Relaxed crystal structures

LaCo5 (Cmmm), relaxed in r2SCAN:
{"group": "Cmmm", "cell": {"a": 5.257, "b": 8.706, "c": 3.866}, "sites": [["La", "2a", 0, 0, 0], ["Co", "4i", 0, 0.3253, 0], ["Co", "2c", 0.5, 0, 0.5], ["Co", "4f", 0.25, 0.25, 0.5]]}

MnCo (Pm-3m), relaxed in PBE:
{"group": "Pm-3m", "cell": {"a": 2.853}, "sites": [["Co", "1a", 0, 0, 0], ["Mn", "1b", 0.5, 0.5, 0.5]]}

Mn2Co5Sb (P4/mmm), relaxed in r2SCAN:
{"group": "P4/mmm", "cell": {"a": 4.128, "c": 5.893}, "sites": [["Sb", "1a", 0, 0, 0], ["Mn", "1c", 0.5, 0.5, 0], ["Mn", "1b", 0, 0, 0.5], ["Co", "1d", 0.5, 0.5, 0.5], ["Co", "4i", 0, 0.5, 0.2672]]}

ScCo5 (Cmmm), relaxed in r2SCAN:
{"group": "Cmmm", "cell": {"a": 4.826, "b": 8.163, "c": 3.952}, "sites": [["Sc", "2a", 0, 0, 0], ["Co", "4i", 0, 0.3287, 0], ["Co", "2c", 0.5, 0, 0.5], ["Co", "4f", 0.25, 0.25, 0.5]]}

MgMn2Co4Zn (P4/mmm), relaxed in r2SCAN:
{"group": "P4/mmm", "cell": {"a": 4.083, "c": 5.873}, "sites": [["Mg", "1a", 0, 0, 0], ["Mn", "1c", 0.5, 0.5, 0], ["Mn", "1b", 0, 0, 0.5], ["Zn", "1d", 0.5, 0.5, 0.5], ["Co", "4i", 0, 0.5, 0.2603]]}

Mn2Co5Sb (I41/amd), relaxed in r2SCAN:
{"group": "I4_1/amd", "origin": 1, "cell": {"a": 5.872, "c": 11.68}, "sites": [["Sb", "4a", 0, 0, 0], ["Co", "4b", 0, 0, 0.5], ["Mn", "8e", 0, 0, 0.248], ["Co", "16f", 0.269, 0.25, 0.125]]}
